Relaxed structures: P-3m1 BaMg2As2(0001) on I-42d CuGaS2(110)

7 cells of BaMg2As2(0001) on 3 of CuGaS2(110), with [1-100] along [1-10]; the film is strained by +0.4% and −3.0% in the plane and +0.9% along its normal. The learned potential PET-MAD placed the film on the substrate, for up to three pairs of terminations. DFT then relaxed up to 6 Å on each side of the interface, with the rest of the substrate held and the rest of the film rigid, and the same atoms of each slab alone.

The interface (42 As, 21 Ba, 36 Cu, 36 Ga, 42 Mg and 72 S atoms), relaxed in r2SCAN+rVV10:
249
Lattice="4.3727 6.0972 0 -14.9392 6.0972 0 0 0 57.6" pbc="T T F"
S -3.189 2.336 6.634
S -11.691 8.434 6.634
S -5.254 8.434 6.634
S -7.486 5.406 6.958
S -1.048 5.406 6.958
S -9.55 11.504 6.958
Cu -7.807 3.237 7.488
Cu -1.369 3.237 7.488
Ga -12.011 6.47 7.479
Ga -5.573 6.471 7.479
Ga 0.864 6.471 7.479
Cu -9.871 9.334 7.488
Cu -4.084 2.87 8.656
Cu -12.586 8.968 8.656
Cu -6.149 8.968 8.656
S -10.68 5.25 8.834
S -4.242 5.25 8.834
S 2.195 5.25 8.834
Ga -8.563 6.092 8.831
Ga -2.126 6.092 8.831
Ga 4.312 6.092 8.831
S 0.088 2.283 8.866
S -8.414 8.38 8.866
S -1.976 8.38 8.866
S -3.174 2.287 10.7
Ga -7.451 3.061 10.71
Ga -1.013 3.061 10.71
S -7.455 5.346 10.717
S -1.018 5.346 10.717
Cu -11.732 6.092 10.695
Cu -5.294 6.093 10.695
Cu 1.143 6.093 10.695
S -11.676 8.384 10.7
S -5.239 8.384 10.7
Ga -9.515 9.158 10.71
S -9.52 11.443 10.717
Cu 0 0 12.586
S 0.029 2.285 12.588
Ga -4.251 3.049 12.586
Ga 2.186 3.049 12.586
S -10.657 5.336 12.585
S -4.219 5.337 12.585
S 2.218 5.337 12.585
Cu -8.502 6.097 12.586
Cu -2.065 6.097 12.586
S -8.472 8.382 12.588
S -2.035 8.382 12.588
Ga -6.316 9.146 12.586
S -3.187 2.288 14.464
Cu -7.47 3.049 14.462
Cu -1.032 3.049 14.462
S -7.44 5.334 14.46
S -1.003 5.334 14.46
Ga -11.721 6.097 14.462
Ga -5.283 6.097 14.462
Ga 1.154 6.097 14.462
S -11.689 8.385 14.464
S -5.252 8.385 14.464
Cu -9.534 9.146 14.462
S -9.505 11.431 14.46
Ga 0 0 16.338
S 0.031 2.288 16.336
Cu -4.251 3.049 16.338
Cu 2.186 3.049 16.338
S -10.659 5.334 16.34
S -4.221 5.334 16.34
S 2.216 5.334 16.34
Ga -8.502 6.097 16.338
Ga -2.065 6.097 16.338
S -8.47 8.385 16.336
S -2.033 8.385 16.336
Cu -6.316 9.146 16.338
S -3.189 2.285 18.212
Ga -7.47 3.049 18.214
Ga -1.032 3.049 18.214
S -7.438 5.337 18.215
S -1.001 5.337 18.215
Cu -11.721 6.097 18.214
Cu -5.283 6.097 18.214
Cu 1.154 6.097 18.214
S -11.691 8.382 18.212
S -5.254 8.382 18.212
Ga -9.534 9.146 18.214
S -9.503 11.434 18.215
Cu 0 0 20.089
S 0.029 2.285 20.091
Ga -4.251 3.049 20.089
Ga 2.186 3.049 20.089
S -10.657 5.336 20.088
S -4.219 5.337 20.088
S 2.218 5.337 20.088
Cu -8.502 6.097 20.089
Cu -2.065 6.097 20.089
S -8.472 8.382 20.091
S -2.035 8.382 20.091
Ga -6.316 9.146 20.089
S -3.187 2.288 21.967
Cu -7.47 3.049 21.965
Cu -1.032 3.049 21.965
S -7.44 5.334 21.963
S -1.003 5.334 21.963
Ga -11.721 6.097 21.965
Ga -5.283 6.097 21.965
Ga 1.154 6.097 21.965
S -11.689 8.385 21.967
S -5.252 8.385 21.967
Cu -9.534 9.146 21.965
S -9.505 11.431 21.963
S 0.091 2.279 23.773
Cu -4.293 3.059 23.816
S -10.643 5.313 23.837
S -4.209 5.329 23.812
S 2.256 5.287 23.786
Ga -8.509 6.117 23.814
S -8.493 8.408 23.849
S -2.048 8.366 23.811
Ga -14.916 6.098 23.865
Ga -2.045 6.08 23.876
Cu -12.681 9.095 23.946
Cu -6.303 9.106 23.909
Cu 1.059 6.118 25.527
S -3.172 2.267 25.625
Ga -1.049 3.041 25.569
S -7.379 5.312 25.66
Cu -11.618 6.126 25.71
Cu -5.243 6.105 25.669
Ga -3.065 9.122 25.705
Ga -9.655 9.208 25.677
S -1.031 5.315 25.788
S -5.226 8.374 25.829
S -9.427 11.475 25.759
S -11.768 8.385 25.937
Cu -8.887 6.153 27.021
S 2.357 5.443 27.255
S -8.465 8.321 27.415
S -1.817 8.263 27.41
S -0.11 2.305 27.5
S -4.244 5.204 27.478
Ga -3.965 2.954 27.665
S -10.773 5.322 27.706
Ga -6.306 9.12 27.745
Ga 1.906 3.355 27.792
Cu -14.733 6.032 27.835
Cu -2.214 6.079 27.958
Mg -1.137 3.819 29.4
Mg -12.198 6.821 29.407
Mg 2.45 5.828 29.586
Mg -4.945 6.177 29.598
Mg -9.022 4.934 29.733
Mg -8.858 9.05 29.7
Mg -1.445 8.337 29.811
As -3.106 2.089 29.963
As -6.019 8.685 30.139
As -9.826 11.479 30.204
As 1.392 3.486 30.34
As -2.361 6.03 30.486
As -6.606 4.503 30.72
As -10.079 7.078 30.851
Ba -0.212 1.549 32.513
Ba 0.103 5.899 32.523
Ba -3.954 4.132 32.564
Ba -11.604 4.984 32.595
Ba -7.532 6.795 32.629
Ba -3.614 8.451 32.582
Ba -11.193 9.429 32.578
As -1.383 3.841 34.71
As -9.035 4.712 34.71
As 2.625 5.583 34.71
As -5.027 6.454 34.71
As -12.678 7.325 34.71
As -1.018 8.197 34.71
As -8.67 9.068 34.71
Mg -2.852 1.794 35.515
Mg 1.156 3.536 35.515
Mg -6.496 4.407 35.515
Mg -2.487 6.149 35.515
Mg -10.139 7.02 35.515
Mg -6.131 8.762 35.515
Mg -9.775 11.375 35.515
Mg -1.371 3.856 37.418
Mg -9.023 4.727 37.418
Mg 2.637 5.598 37.418
Mg -5.015 6.469 37.418
Mg -12.667 7.34 37.418
Mg -1.007 8.211 37.418
Mg -8.659 9.082 37.418
As -2.841 1.806 38.223
As 1.167 3.549 38.223
As -6.485 4.42 38.223
As -2.477 6.162 38.223
As -10.129 7.033 38.223
As -6.12 8.775 38.223
As -9.764 11.388 38.223
Ba -0.29 1.517 40.368
Ba -3.934 4.13 40.368
Ba -11.586 5.001 40.368
Ba 0.074 5.873 40.368
Ba -7.577 6.744 40.368
Ba -3.569 8.486 40.368
Ba -11.221 9.357 40.368
As -1.383 3.841 42.511
As -9.035 4.712 42.511
As 2.625 5.583 42.511
As -5.027 6.454 42.511
As -12.678 7.325 42.511
As -1.018 8.197 42.511
As -8.67 9.068 42.511
Mg -2.852 1.794 43.316
Mg 1.156 3.536 43.316
Mg -6.496 4.407 43.316
Mg -2.487 6.149 43.316
Mg -10.139 7.02 43.316
Mg -6.131 8.762 43.316
Mg -9.775 11.375 43.316
Mg -1.371 3.856 45.219
Mg -9.023 4.727 45.219
Mg 2.637 5.598 45.219
Mg -5.015 6.469 45.219
Mg -12.667 7.34 45.219
Mg -1.007 8.211 45.219
Mg -8.659 9.082 45.219
As -2.841 1.806 46.025
As 1.167 3.549 46.025
As -6.485 4.42 46.025
As -2.477 6.162 46.025
As -10.129 7.033 46.025
As -6.12 8.775 46.025
As -9.764 11.388 46.025
Ba -0.299 1.502 48.154
Ba -3.943 4.115 48.154
Ba -11.595 4.986 48.154
Ba 0.065 5.857 48.154
Ba -7.587 6.729 48.154
Ba -3.579 8.471 48.154
Ba -11.23 9.342 48.154
As -1.389 3.828 50.369
As -9.041 4.699 50.369
As 2.619 5.57 50.369
As -5.033 6.441 50.369
As -12.685 7.312 50.369
As -1.025 8.183 50.369
As -8.676 9.054 50.369
Mg -2.862 1.778 50.973
Mg 1.146 3.52 50.973
Mg -6.506 4.391 50.973
Mg -2.498 6.133 50.973
Mg -10.149 7.004 50.973
Mg -6.141 8.746 50.973
Mg -9.785 11.36 50.973

The strained slab of P-3m1 BaMg2As2(0001) alone (42 As, 21 Ba and 42 Mg atoms), relaxed in r2SCAN+rVV10:
105
Lattice="4.3727 6.0972 0 -14.9392 6.0972 0 0 0 34.56" pbc="T T F"
Mg -1.354 3.88 6.675
Mg -9.006 4.75 6.675
Mg 2.653 5.622 6.675
Mg -4.997 6.494 6.676
Mg -12.651 7.364 6.674
Mg -0.99 8.235 6.675
Mg -8.641 9.106 6.675
As -2.823 1.827 7.285
As 1.184 3.57 7.283
As -6.468 4.441 7.285
As -2.46 6.181 7.284
As -10.112 7.053 7.283
As -6.103 8.796 7.284
As -9.747 11.408 7.285
Ba -0.276 1.536 9.494
Ba -3.919 4.15 9.495
Ba -11.572 5.021 9.495
Ba 0.09 5.891 9.493
Ba -7.563 6.763 9.493
Ba -3.555 8.505 9.494
Ba -11.207 9.375 9.493
As -1.378 3.846 11.623
As -9.03 4.717 11.623
As 2.63 5.588 11.623
As -5.021 6.459 11.623
As -12.673 7.33 11.623
As -1.013 8.201 11.623
As -8.665 9.072 11.623
Mg -2.847 1.798 12.428
Mg 1.161 3.54 12.428
Mg -6.49 4.411 12.428
Mg -2.482 6.153 12.428
Mg -10.134 7.024 12.428
Mg -6.126 8.767 12.428
Mg -9.77 11.38 12.428
Mg -1.366 3.861 14.331
Mg -9.018 4.732 14.331
Mg 2.642 5.603 14.331
Mg -5.01 6.474 14.331
Mg -12.662 7.345 14.331
Mg -1.002 8.216 14.331
Mg -8.653 9.087 14.331
As -2.836 1.811 15.137
As 1.172 3.553 15.137
As -6.48 4.424 15.137
As -2.472 6.166 15.137
As -10.124 7.037 15.137
As -6.115 8.779 15.137
As -9.759 11.393 15.137
Ba -0.285 1.522 17.281
Ba -3.929 4.135 17.281
Ba -11.58 5.006 17.281
Ba 0.079 5.877 17.281
Ba -7.572 6.748 17.281
Ba -3.564 8.49 17.281
Ba -11.216 9.361 17.281
As -1.378 3.846 19.425
As -9.03 4.717 19.425
As 2.63 5.588 19.425
As -5.021 6.459 19.425
As -12.673 7.33 19.425
As -1.013 8.201 19.425
As -8.665 9.072 19.425
Mg -2.847 1.798 20.229
Mg 1.161 3.54 20.229
Mg -6.49 4.411 20.229
Mg -2.482 6.153 20.229
Mg -10.134 7.024 20.229
Mg -6.126 8.767 20.229
Mg -9.77 11.38 20.229
Mg -1.366 3.861 22.132
Mg -9.018 4.732 22.132
Mg 2.642 5.603 22.132
Mg -5.01 6.474 22.132
Mg -12.662 7.345 22.132
Mg -1.002 8.216 22.132
Mg -8.653 9.087 22.132
As -2.836 1.811 22.938
As 1.172 3.553 22.938
As -6.48 4.424 22.938
As -2.472 6.166 22.938
As -10.124 7.037 22.938
As -6.115 8.779 22.938
As -9.759 11.393 22.938
Ba -0.294 1.507 25.068
Ba -3.938 4.12 25.068
Ba -11.59 4.991 25.068
Ba 0.07 5.862 25.068
Ba -7.582 6.733 25.068
Ba -3.573 8.475 25.068
Ba -11.225 9.346 25.068
As -1.384 3.833 27.282
As -9.036 4.704 27.282
As 2.624 5.575 27.282
As -5.028 6.446 27.282
As -12.68 7.317 27.282
As -1.02 8.188 27.282
As -8.671 9.059 27.282
Mg -2.857 1.783 27.886
Mg 1.151 3.525 27.886
Mg -6.501 4.396 27.886
Mg -2.492 6.138 27.886
Mg -10.144 7.009 27.886
Mg -6.136 8.751 27.886
Mg -9.78 11.364 27.886
